Relaxed structures from a DFT study of S on Ge's site at the I3 (T2) stacking fault on (0001) in Ge (P63/mmc)

They can include metastable forms, forms that only their symmetry keeps from distorting, and reference structures, such as a clean host or a free molecule. Many lattices were held, and may come from another functional. Learned potentials proposed many of the starting structures, and made any amorphous part.

A periodic cell with the fault and a point defect at one site (191 Ge and 1 S atoms), relaxed in r2SCAN:
192
Lattice="11.9986 -6.9274 0 0 13.8548 0 0 0 26.3789" pbc="T T T"
Ge 6 -3.463 0.022
Ge 10.001 -3.46 0.022
Ge 0.003 0.002 0.029
Ge 3.995 0.005 0.038
Ge 7.997 0 0.024
Ge 2.002 3.457 0.038
Ge 5.999 3.464 0.027
Ge 9.998 3.463 0.019
Ge 0.001 6.928 0.022
Ge 3.998 6.925 0.024
Ge 7.998 6.927 0.019
Ge 2.004 10.391 0.022
Ge 9.996 -3.458 2.493
Ge 3.982 0.005 2.516
Ge 7.984 -0.005 2.495
Ge 11.992 -0.004 2.492
Ge 1.995 3.446 2.516
Ge 5.99 3.459 2.5
Ge 9.984 3.451 2.489
Ge 3.987 6.918 2.495
Ge 7.98 6.921 2.489
Ge 11.989 6.922 2.505
Ge 2.003 10.386 2.493
Ge 5.992 10.388 2.492
Ge 3.997 -2.307 3.33
Ge 7.99 -2.315 3.325
Ge 9.987 1.141 3.322
Ge 5.988 1.151 3.339
Ge 0.001 4.615 3.33
Ge 3.991 4.611 3.34
Ge 7.99 4.613 3.327
Ge 11.987 4.601 3.306
Ge 1.99 8.078 3.325
Ge 5.982 8.078 3.322
Ge 9.978 8.081 3.306
Ge 1.974 1.14 3.388
Ge 4.001 -2.294 5.8
Ge 7.983 -2.313 5.796
Ge 9.983 1.133 5.791
Ge 5.984 1.151 5.812
Ge 0.013 4.612 5.8
Ge 3.989 4.608 5.812
Ge 7.984 4.61 5.799
Ge 11.977 4.551 5.775
Ge 1.988 8.07 5.796
Ge 5.972 8.079 5.791
Ge 9.93 8.098 5.775
Ge 2.013 1.162 5.895
Ge 11.928 6.887 6.52
Ge 10 -3.452 6.61
Ge 7.987 -0.01 6.633
Ge 11.987 -0.005 6.631
Ge 9.971 3.435 6.63
Ge 5.991 3.459 6.645
Ge 3.984 6.922 6.633
Ge 7.96 6.918 6.63
Ge 2.01 10.386 6.61
Ge 5.989 10.384 6.631
Ge 4.014 -0.008 6.701
Ge 2 3.48 6.701
S 11.13 6.426 8.693
Ge 5.993 -3.455 9.104
Ge 10.066 -3.459 9.076
Ge 7.995 -0.038 9.104
Ge 9.939 3.378 9.1
Ge 5.99 3.458 9.12
Ge 0.004 6.918 9.104
Ge 3.965 6.943 9.104
Ge 7.895 6.919 9.1
Ge 2.037 10.447 9.076
Ge 3.945 0.089 9.173
Ge 2.05 3.372 9.173
Ge 8.02 -2.35 9.929
Ge 4.026 -2.24 9.929
Ge 1.755 1.013 9.855
Ge 6.009 1.14 9.937
Ge 9.987 1.089 9.94
Ge 11.94 4.52 9.909
Ge 0.073 4.607 9.929
Ge 3.992 4.634 9.937
Ge 7.985 4.61 9.933
Ge 1.975 8.121 9.928
Ge 5.936 8.105 9.94
Ge 9.885 8.081 9.908
Ge 2.085 1.203 12.291
Ge 10.08 -5.784 12.377
Ge 4.007 -2.298 12.381
Ge 8.023 -2.295 12.38
Ge 6.023 1.168 12.387
Ge 10.021 1.162 12.387
Ge 0.014 4.619 12.381
Ge 4.023 4.632 12.388
Ge 8.002 4.62 12.385
Ge 2.024 8.096 12.38
Ge 6.017 8.097 12.387
Ge 0.031 11.621 12.377
Ge 8.043 -4.614 13.173
Ge 2.04 -1.079 13.198
Ge 6.012 -1.147 13.205
Ge 10.024 -1.146 13.217
Ge 0.086 2.306 13.198
Ge 4.033 2.328 13.23
Ge 8.021 2.311 13.216
Ge 2.013 5.78 13.205
Ge 6.012 5.791 13.216
Ge 9.999 5.773 13.214
Ge 0.026 9.272 13.173
Ge 4.02 9.254 13.217
Ge 8.032 -4.615 15.665
Ge 2.019 -1.136 15.676
Ge 6.019 -1.146 15.684
Ge 10.019 -1.145 15.691
Ge 0.026 2.316 15.676
Ge 4.034 2.328 15.699
Ge 8.019 2.319 15.691
Ge 2.017 5.785 15.684
Ge 6.018 5.785 15.691
Ge 10.017 5.783 15.691
Ge 4.018 9.248 15.69
Ge 0.02 9.262 15.665
Ge 10.026 -5.761 16.512
Ge 4.016 -2.295 16.51
Ge 8.019 -2.304 16.507
Ge 2.029 1.171 16.513
Ge 6.024 1.162 16.522
Ge 10.025 1.169 16.506
Ge 0.021 4.625 16.51
Ge 4.018 4.635 16.522
Ge 8.017 4.628 16.517
Ge 2.014 8.096 16.506
Ge 6.025 8.097 16.506
Ge 0.024 11.563 16.511
Ge 10.015 -5.766 18.966
Ge 4.012 -2.299 18.964
Ge 8.014 -2.306 18.963
Ge 2.017 1.164 18.965
Ge 6.017 1.158 18.971
Ge 10.019 1.164 18.962
Ge 0.015 4.624 18.964
Ge 4.012 4.631 18.971
Ge 8.013 4.626 18.97
Ge 2.011 8.092 18.962
Ge 6.018 8.094 18.962
Ge 0.015 11.555 18.966
Ge 6.012 -3.454 19.793
Ge 10.014 -3.457 19.793
Ge 0.017 0.009 19.793
Ge 4.014 0.008 19.795
Ge 8.019 0.006 19.79
Ge 2.015 3.472 19.795
Ge 6.012 3.47 19.794
Ge 10.015 3.472 19.794
Ge 0.016 6.933 19.793
Ge 4.015 6.941 19.79
Ge 8.014 6.936 19.794
Ge 2.014 10.4 19.793
Ge 6.008 -3.457 22.269
Ge 10.009 -3.46 22.269
Ge 0.009 0.005 22.268
Ge 4.008 0.006 22.269
Ge 8.01 0.004 22.266
Ge 2.009 3.468 22.269
Ge 6.006 3.467 22.269
Ge 10.009 3.468 22.269
Ge 0.01 6.931 22.268
Ge 4.009 6.934 22.266
Ge 8.008 6.933 22.269
Ge 2.009 10.398 22.269
Ge 10.007 -5.77 23.102
Ge 4.007 -2.303 23.102
Ge 8.008 -2.306 23.099
Ge 2.007 1.158 23.101
Ge 6.007 1.157 23.101
Ge 10.007 1.157 23.098
Ge 0.01 4.621 23.102
Ge 4.006 4.623 23.101
Ge 8.005 4.621 23.097
Ge 2.007 8.087 23.098
Ge 6.006 8.087 23.099
Ge 0.007 11.55 23.102
Ge 10 -5.772 25.575
Ge 4.001 -2.304 25.575
Ge 7.999 -2.308 25.57
Ge 2 1.155 25.573
Ge 5.996 1.155 25.575
Ge 9.998 1.152 25.57
Ge 0.005 4.617 25.575
Ge 3.998 4.616 25.575
Ge 7.997 4.617 25.569
Ge 2.001 8.082 25.57
Ge 5.997 8.082 25.57
Ge 0.002 11.546 25.575

A periodic cell with the fault and a point defect at one site (191 Ge and 1 S atoms), relaxed in r2SCAN:
192
Lattice="11.9986 -6.9274 0 0 13.8548 0 0 0 26.3789" pbc="T T T"
Ge 6.005 -3.466 0.022
Ge 10.004 -3.464 0.02
Ge 0.006 -0.002 0.026
Ge 4.007 -0.004 0.019
Ge 8.005 -0.002 0.021
Ge 2.005 3.464 0.019
Ge 6.006 3.462 0.022
Ge 10.002 3.461 0.019
Ge 0.006 6.925 0.022
Ge 4.005 6.925 0.021
Ge 8.002 6.924 0.019
Ge 2.006 10.388 0.02
Ge 6.007 -3.466 2.493
Ge 10.004 -3.461 2.487
Ge 0.006 -0.001 2.5
Ge 4.01 -0.005 2.487
Ge 8.005 -0.001 2.491
Ge 2.004 3.467 2.486
Ge 6.005 3.462 2.493
Ge 10 3.461 2.487
Ge 0.006 6.928 2.493
Ge 4.005 6.926 2.491
Ge 8 6.923 2.487
Ge 2.009 10.387 2.488
Ge 9.998 -5.772 3.315
Ge 4.006 -2.312 3.319
Ge 8.005 -2.31 3.321
Ge 2.011 1.156 3.314
Ge 6.005 1.152 3.321
Ge 10.003 1.154 3.322
Ge 0.004 4.618 3.319
Ge 4.003 4.617 3.32
Ge 8.003 4.616 3.319
Ge 2.006 8.08 3.322
Ge 6.003 8.078 3.322
Ge 0.005 11.537 3.315
Ge 9.993 -5.767 5.788
Ge 4.007 -2.311 5.79
Ge 8.002 -2.308 5.792
Ge 2.019 1.162 5.785
Ge 6.007 1.154 5.792
Ge 10.002 1.152 5.793
Ge 0.004 4.621 5.79
Ge 4.005 4.62 5.791
Ge 8 4.616 5.79
Ge 2.005 8.078 5.792
Ge 6.002 8.082 5.793
Ge 0.006 11.532 5.787
Ge 0.01 0.002 6.52
Ge 6.006 -3.464 6.626
Ge 10.004 -3.46 6.622
Ge 4.009 -0.002 6.621
Ge 8.004 0 6.626
Ge 2.004 3.468 6.62
Ge 6.002 3.463 6.625
Ge 10.001 3.463 6.622
Ge 0.005 6.929 6.626
Ge 4.005 6.927 6.626
Ge 8.003 6.925 6.622
Ge 2.009 10.389 6.622
Ge 6.01 -3.467 9.101
Ge 10.007 -3.454 9.092
S 0.006 0.002 9.124
Ge 4.003 -0.013 9.091
Ge 7.999 0 9.098
Ge 1.99 3.473 9.091
Ge 5.991 3.458 9.1
Ge 9.987 3.469 9.092
Ge 0.003 6.937 9.101
Ge 4 6.926 9.098
Ge 7.999 6.913 9.093
Ge 2.013 10.392 9.092
Ge 4.008 -2.315 9.936
Ge 8.004 -2.31 9.932
Ge 5.994 1.152 9.931
Ge 10.001 1.162 9.93
Ge -0.001 4.628 9.936
Ge 3.995 4.615 9.931
Ge 7.99 4.612 9.937
Ge 2.001 8.086 9.932
Ge 6.008 8.079 9.93
Ge 9.94 -5.736 9.964
Ge 2.062 1.19 9.963
Ge 0.002 11.476 9.963
Ge 9.999 -5.774 12.404
Ge 4.006 -2.314 12.388
Ge 8.001 -2.31 12.383
Ge 11.997 -2.302 12.388
Ge 1.995 1.152 12.404
Ge 5.995 1.153 12.382
Ge 9.999 1.159 12.382
Ge 3.995 4.617 12.382
Ge 7.991 4.614 12.389
Ge 1.999 8.085 12.383
Ge 6.003 8.081 12.382
Ge -0.001 11.548 12.404
Ge 7.994 -4.616 13.22
Ge 11.996 -4.61 13.217
Ge 6.001 -1.155 13.215
Ge 9.995 -1.151 13.214
Ge 4 2.31 13.217
Ge 7.996 2.305 13.215
Ge 2 5.775 13.215
Ge 5.993 5.773 13.215
Ge 9.989 5.768 13.216
Ge -0.001 9.232 13.219
Ge 4 9.232 13.215
Ge 2.006 12.694 13.217
Ge 11.997 -4.619 15.695
Ge 6 -1.154 15.693
Ge 9.996 -1.155 15.692
Ge 4.001 2.31 15.699
Ge 7.998 2.306 15.692
Ge 11.997 2.304 15.701
Ge 2 5.772 15.693
Ge 5.996 5.772 15.692
Ge 9.997 5.771 15.694
Ge 3.998 9.233 15.692
Ge 7.993 9.238 15.701
Ge 1.999 12.698 15.695
Ge 4.001 -2.311 16.517
Ge 7.998 -2.307 16.523
Ge 2 1.154 16.519
Ge 6.001 1.154 16.523
Ge 9.996 1.152 16.523
Ge -0.001 4.62 16.517
Ge 4 4.619 16.523
Ge 7.997 4.617 16.517
Ge 2.001 8.079 16.523
Ge 5.996 8.08 16.523
Ge 9.996 8.082 16.519
Ge 0 11.543 16.519
Ge 8.001 -2.309 18.972
Ge 2 1.153 18.969
Ge 6.001 1.151 18.973
Ge 9.997 1.152 18.972
Ge 0.001 4.617 18.969
Ge 3.999 4.618 18.973
Ge 8 4.616 18.968
Ge 2.003 8.08 18.972
Ge 5.999 8.078 18.972
Ge 10 8.08 18.97
Ge 0.001 11.544 18.97
Ge 4 11.544 18.969
Ge 6.002 -3.465 19.794
Ge 10.001 -3.465 19.795
Ge 0.002 -0.001 19.796
Ge 4 -0.002 19.795
Ge 8.001 -0.002 19.801
Ge 2.001 3.462 19.795
Ge 6 3.462 19.794
Ge 10 3.463 19.795
Ge 0.002 6.927 19.794
Ge 4.001 6.926 19.801
Ge 8.001 6.925 19.795
Ge 2.001 10.39 19.796
Ge 6.003 -3.465 22.267
Ge 10.003 -3.466 22.269
Ge 0.004 -0.002 22.27
Ge 4.003 -0.002 22.269
Ge 8.003 -0.002 22.272
Ge 2.004 3.462 22.269
Ge 6.003 3.462 22.268
Ge 10.003 3.462 22.268
Ge 0.004 6.926 22.267
Ge 4.004 6.926 22.272
Ge 8.003 6.926 22.268
Ge 2.003 10.39 22.269
Ge 10.002 -5.775 23.1
Ge 4.003 -2.312 23.098
Ge 8.002 -2.312 23.099
Ge 2.003 1.152 23.1
Ge 6.002 1.153 23.099
Ge 10.003 1.152 23.099
Ge 0.004 4.617 23.098
Ge 4.003 4.616 23.099
Ge 8.002 4.616 23.097
Ge 2.002 8.08 23.099
Ge 6.003 8.08 23.099
Ge 0.003 11.544 23.1
Ge 10.003 -5.776 25.572
Ge 4.004 -2.312 25.569
Ge 8.002 -2.311 25.57
Ge 2.004 1.152 25.572
Ge 6.004 1.153 25.57
Ge 10.004 1.151 25.57
Ge 0.004 4.616 25.569
Ge 4.005 4.615 25.57
Ge 8.003 4.616 25.569
Ge 2.004 8.078 25.57
Ge 6.003 8.08 25.57
Ge 0.004 11.543 25.572

A periodic cell with the fault and a point defect at one site (191 Ge and 1 S atoms), relaxed in r2SCAN:
192
Lattice="11.9986 -6.9274 0 0 13.8548 0 0 0 26.3789" pbc="T T T"
Ge 5.996 -3.462 0.02
Ge 9.992 -3.46 0.015
Ge 4.013 -0.008 0.012
Ge 7.994 0.002 0.021
Ge 11.997 -0.001 0.02
Ge 1.997 3.48 0.014
Ge 6.003 3.468 0.014
Ge 9.999 3.466 0.02
Ge 3.997 6.925 0.021
Ge 7.999 6.929 0.02
Ge 11.984 6.921 0.015
Ge 1.998 10.387 0.015
Ge 9.987 -3.458 2.485
Ge 4.073 -0.047 2.462
Ge 7.991 0.002 2.489
Ge 11.995 -0.002 2.486
Ge 6.006 3.468 2.484
Ge 10.001 3.466 2.487
Ge 1.994 3.553 2.465
Ge 3.996 6.921 2.489
Ge 8 6.929 2.487
Ge 11.915 6.881 2.465
Ge 1.998 10.381 2.485
Ge 5.994 10.39 2.486
Ge 9.985 -5.761 3.333
Ge 7.985 -2.305 3.322
Ge 11.979 -2.304 3.332
S 1.991 1.156 3.329
Ge 6.004 1.166 3.331
Ge 9.997 1.155 3.32
Ge 4.012 4.618 3.331
Ge 8.006 4.623 3.322
Ge 1.996 8.07 3.321
Ge 5.997 8.081 3.32
Ge 0.003 11.531 3.333
Ge 3.993 11.529 3.331
Ge 7.994 -2.309 5.793
Ge 11.988 -2.304 5.798
Ge 6.004 1.156 5.797
Ge 9.996 1.155 5.791
Ge 4.003 4.622 5.797
Ge 7.998 4.619 5.793
Ge 11.995 4.609 5.799
Ge 1.996 8.079 5.793
Ge 5.997 8.081 5.791
Ge 9.987 8.084 5.799
Ge 3.998 11.537 5.797
Ge 1.994 1.154 5.874
Ge 9.993 -3.462 6.631
Ge 4.01 -0.007 6.621
Ge 8.002 -0.001 6.628
Ge 11.995 0.005 6.629
Ge 1.997 3.481 6.621
Ge 6.001 3.465 6.629
Ge 9.993 3.46 6.63
Ge 3.999 6.932 6.628
Ge 7.992 6.926 6.63
Ge 11.981 6.919 6.622
Ge 1.998 10.387 6.63
Ge 6.001 10.387 6.629
Ge 9.996 -3.463 9.105
Ge 3.999 0 9.1
Ge 7.998 0.001 9.102
Ge 11.995 0.001 9.102
Ge 1.999 3.465 9.1
Ge 5.999 3.464 9.103
Ge 9.997 3.462 9.103
Ge 3.999 6.929 9.102
Ge 7.996 6.928 9.103
Ge 11.995 6.926 9.101
Ge 1.998 10.39 9.104
Ge 5.998 10.39 9.102
Ge 7.996 -2.309 9.929
Ge 11.994 -2.308 9.928
Ge 1.997 1.154 9.922
Ge 5.999 1.156 9.928
Ge 9.996 1.154 9.93
Ge 4 4.62 9.928
Ge 7.997 4.618 9.929
Ge 11.996 4.616 9.929
Ge 1.997 8.081 9.929
Ge 5.997 8.082 9.93
Ge 9.995 8.083 9.929
Ge 3.997 11.544 9.928
Ge 9.998 -5.77 12.381
Ge 3.998 -2.307 12.38
Ge 7.998 -2.307 12.382
Ge 1.999 1.157 12.378
Ge 5.998 1.158 12.38
Ge 9.998 1.157 12.382
Ge -0.001 4.62 12.38
Ge 3.999 4.62 12.38
Ge 7.998 4.62 12.381
Ge 1.999 8.084 12.381
Ge 5.998 8.084 12.382
Ge 0 11.547 12.381
Ge 7.997 -4.616 13.209
Ge 11.997 -4.617 13.207
Ge 1.998 -1.152 13.207
Ge 5.997 -1.152 13.207
Ge 9.997 -1.153 13.209
Ge 3.998 2.311 13.206
Ge 7.997 2.311 13.209
Ge 11.997 2.311 13.209
Ge 1.998 5.774 13.207
Ge 5.998 5.775 13.209
Ge 9.997 5.775 13.206
Ge 3.997 9.239 13.208
Ge 7.996 -4.615 15.687
Ge 11.996 -4.615 15.684
Ge 1.998 -1.151 15.684
Ge 5.997 -1.151 15.683
Ge 9.997 -1.151 15.686
Ge 3.998 2.312 15.684
Ge 7.997 2.312 15.687
Ge 11.996 2.313 15.687
Ge 1.998 5.775 15.683
Ge 5.997 5.777 15.687
Ge 9.997 5.777 15.683
Ge 3.998 9.24 15.686
Ge 9.998 -5.769 16.511
Ge 3.999 -2.305 16.511
Ge 7.997 -2.305 16.511
Ge 1.999 1.159 16.51
Ge 5.998 1.158 16.511
Ge 9.997 1.159 16.514
Ge -0.001 4.622 16.511
Ge 3.998 4.622 16.511
Ge 7.999 4.623 16.512
Ge 11.997 4.623 16.511
Ge 1.998 8.084 16.511
Ge 5.998 8.086 16.514
Ge 9.997 -5.769 18.962
Ge 3.997 -2.305 18.963
Ge 7.995 -2.304 18.963
Ge 11.996 -2.306 18.963
Ge 1.997 1.158 18.963
Ge 5.997 1.159 18.963
Ge 9.996 1.158 18.965
Ge 3.997 4.622 18.962
Ge 7.999 4.623 18.963
Ge 11.996 4.622 18.962
Ge 1.997 8.083 18.963
Ge 5.997 8.086 18.965
Ge 11.997 -6.923 19.79
Ge 5.996 -3.459 19.791
Ge 9.996 -3.459 19.786
Ge 3.998 0.005 19.79
Ge 7.997 0.005 19.791
Ge 11.996 0.003 19.792
Ge 1.998 3.468 19.79
Ge 5.999 3.469 19.787
Ge 9.999 3.468 19.791
Ge 3.998 6.93 19.791
Ge 7.998 6.933 19.791
Ge 1.998 10.394 19.786
Ge 5.998 -3.46 22.266
Ge 9.998 -3.46 22.261
Ge 0.001 0.004 22.265
Ge 3.997 0.005 22.266
Ge 7.998 0.003 22.266
Ge 1.999 3.465 22.266
Ge 5.999 3.468 22.261
Ge 9.998 3.467 22.266
Ge -0.001 6.931 22.267
Ge 3.998 6.931 22.266
Ge 7.998 6.932 22.266
Ge 1.999 10.395 22.261
Ge 9.999 -5.768 23.094
Ge 3.996 -2.306 23.093
Ge 7.998 -2.306 23.095
Ge 11.996 -2.308 23.094
Ge 1.998 1.157 23.104
Ge 5.997 1.159 23.094
Ge 9.996 1.157 23.099
Ge 3.999 4.62 23.094
Ge 7.997 4.621 23.095
Ge 1.998 8.085 23.095
Ge 5.997 8.085 23.099
Ge 0 11.549 23.094
Ge 9.991 -5.767 25.565
Ge 7.991 -2.306 25.567
Ge 11.989 -2.307 25.565
Ge 1.998 1.155 25.583
Ge 6.002 1.161 25.564
Ge 9.995 1.155 25.572
Ge 4.003 4.62 25.564
Ge 8.002 4.622 25.566
Ge 1.997 8.077 25.567
Ge 5.996 8.082 25.572
Ge 0 11.54 25.565
Ge 3.995 11.539 25.564

A periodic cell with the fault and a point defect at one site (191 Ge and 1 S atoms), relaxed in r2SCAN:
192
Lattice="11.9986 -6.9274 0 0 13.8548 0 0 0 26.3789" pbc="T T T"
Ge 6.011 -3.469 0.019
Ge 10.004 -3.448 0.029
S 0.007 0.004 0.026
Ge 4.009 -0.013 0.031
Ge 7.999 -0.002 0.018
Ge 1.995 3.479 0.031
Ge 5.991 3.457 0.02
Ge 9.984 3.461 0.029
Ge 0.003 6.938 0.019
Ge 4.001 6.925 0.018
Ge 7.994 6.914 0.029
Ge 2.017 10.384 0.029
Ge 6.005 -3.466 2.49
Ge 10 -3.456 2.495
Ge 4.011 -0.004 2.496
Ge 8.001 -0.001 2.489
Ge 2.004 3.472 2.497
Ge 6 3.462 2.492
Ge 9.995 3.458 2.495
Ge 0.003 6.929 2.491
Ge 4.002 6.926 2.489
Ge 7.995 6.923 2.495
Ge 2.009 10.385 2.494
Ge 0.006 0.002 2.573
Ge 9.987 -5.766 3.318
Ge 4.005 -2.313 3.327
Ge 7.997 -2.307 3.327
Ge 9.999 1.149 3.326
Ge 2.018 1.162 3.321
Ge 6.006 1.154 3.327
Ge 0.001 4.621 3.328
Ge 4.005 4.621 3.327
Ge 7.997 4.615 3.328
Ge 2.003 8.076 3.326
Ge 5.996 8.081 3.325
Ge 0.002 11.529 3.317
Ge 9.999 -5.774 5.794
Ge 4.002 -2.311 5.798
Ge 8.001 -2.31 5.797
Ge 2.003 1.155 5.796
Ge 6.003 1.152 5.798
Ge 9.999 1.152 5.797
Ge 0.001 4.619 5.799
Ge 4.002 4.618 5.798
Ge 7.999 4.616 5.799
Ge 2.003 8.08 5.797
Ge 6 8.08 5.797
Ge 0.001 11.543 5.794
Ge 6.003 -3.466 6.627
Ge 10.002 -3.463 6.627
Ge 0.003 -0.001 6.62
Ge 4.004 -0.003 6.628
Ge 8.002 -0.002 6.63
Ge 2.002 3.466 6.628
Ge 6.001 3.462 6.628
Ge 9.999 3.461 6.627
Ge 0.002 6.928 6.628
Ge 4.002 6.927 6.63
Ge 7.999 6.925 6.628
Ge 2.004 10.389 6.627
Ge 6.001 -3.464 9.101
Ge 10.001 -3.464 9.101
Ge 0.002 0 9.097
Ge 4.002 -0.001 9.102
Ge 8.001 -0.001 9.103
Ge 2.002 3.464 9.102
Ge 6.001 3.463 9.102
Ge 10 3.463 9.101
Ge 0.002 6.927 9.102
Ge 4.002 6.927 9.103
Ge 8.001 6.926 9.101
Ge 2.002 10.39 9.1
Ge 10 -5.774 9.927
Ge 4.001 -2.31 9.928
Ge 8 -2.31 9.928
Ge 2.001 1.153 9.927
Ge 6.001 1.154 9.929
Ge 10 1.153 9.929
Ge 0.001 4.617 9.928
Ge 4.001 4.617 9.929
Ge 8 4.617 9.928
Ge 2.001 8.081 9.928
Ge 6.001 8.081 9.928
Ge 0.001 11.545 9.926
Ge 10.002 -5.773 12.38
Ge 4.002 -2.309 12.381
Ge 8.002 -2.309 12.38
Ge 2.003 1.155 12.38
Ge 6.002 1.156 12.381
Ge 10.002 1.156 12.381
Ge 0.002 4.619 12.381
Ge 4.002 4.619 12.381
Ge 8.002 4.619 12.382
Ge 2.002 8.083 12.38
Ge 6.002 8.083 12.38
Ge 0.003 11.547 12.379
Ge 8.001 -4.618 13.207
Ge 2.001 -1.154 13.206
Ge 6.003 -1.154 13.206
Ge 9.999 -1.154 13.207
Ge 0.002 2.309 13.207
Ge 4.001 2.309 13.208
Ge 8.001 2.309 13.207
Ge 2.002 5.774 13.206
Ge 6 5.774 13.207
Ge 10.001 5.773 13.207
Ge 0.002 9.237 13.207
Ge 4.001 9.236 13.207
Ge 8.001 -4.618 15.684
Ge 2.001 -1.154 15.682
Ge 6.003 -1.154 15.682
Ge 10.001 -1.154 15.683
Ge 0.002 2.309 15.683
Ge 4.002 2.31 15.685
Ge 8.001 2.309 15.683
Ge 2.003 5.774 15.682
Ge 6 5.773 15.683
Ge 10.001 5.773 15.683
Ge 0.002 9.236 15.684
Ge 4.002 9.236 15.682
Ge 10.002 -5.772 16.51
Ge 4.003 -2.308 16.507
Ge 8.002 -2.308 16.511
Ge 2.002 1.155 16.51
Ge 6.002 1.155 16.511
Ge 10.001 1.155 16.511
Ge 0.003 4.62 16.508
Ge 4.002 4.619 16.511
Ge 8.001 4.619 16.508
Ge 2.003 8.083 16.511
Ge 6.002 8.083 16.51
Ge 0.003 11.547 16.51
Ge 10.001 -5.775 18.964
Ge 4 -2.31 18.96
Ge 7.999 -2.31 18.964
Ge 1.998 1.153 18.964
Ge 6 1.153 18.965
Ge 9.999 1.153 18.964
Ge 0.001 4.618 18.961
Ge 4 4.618 18.965
Ge 7.999 4.617 18.961
Ge 2.001 8.081 18.964
Ge 6 8.081 18.964
Ge 0 11.547 18.964
Ge 6 -3.464 19.789
Ge 10.002 -3.464 19.787
Ge 0.001 0 19.798
Ge 3.999 -0.002 19.789
Ge 8.001 -0.001 19.794
Ge 2 3.463 19.789
Ge 6 3.462 19.79
Ge 9.999 3.464 19.788
Ge 0.002 6.927 19.79
Ge 4.002 6.927 19.794
Ge 8.001 6.925 19.788
Ge 2.002 10.392 19.787
Ge 6.006 -3.468 22.263
Ge 10.003 -3.457 22.26
Ge 4.005 -0.006 22.263
Ge 8.002 0 22.269
Ge 1.999 3.469 22.262
Ge 5.996 3.459 22.264
Ge 9.994 3.462 22.26
Ge 0.002 6.932 22.264
Ge 4.002 6.926 22.269
Ge 7.997 6.921 22.261
Ge 2.009 10.388 22.26
Ge 0.001 13.853 22.28
Ge 9.986 -5.765 23.088
Ge 4.006 -2.313 23.09
Ge 8.001 -2.312 23.096
Ge 2.012 1.16 23.093
Ge 5.998 1.151 23.097
Ge 10.001 1.157 23.097
Ge 0.002 4.623 23.091
Ge 3.999 4.616 23.096
Ge 7.995 4.614 23.09
Ge 2.001 8.082 23.096
Ge 6.004 8.08 23.097
Ge 0.002 11.527 23.09
Ge 9.926 -5.727 25.54
Ge 2.078 1.201 25.544
Ge 0.002 11.452 25.54
Ge 8.003 -2.31 25.562
Ge 5.996 1.15 25.564
Ge 10 1.159 25.565
Ge 0.001 4.628 25.561
Ge 3.997 4.615 25.564
Ge 7.991 4.612 25.56
Ge 2.003 8.082 25.562
Ge 6.007 8.078 25.565
Ge 4.009 11.539 25.561
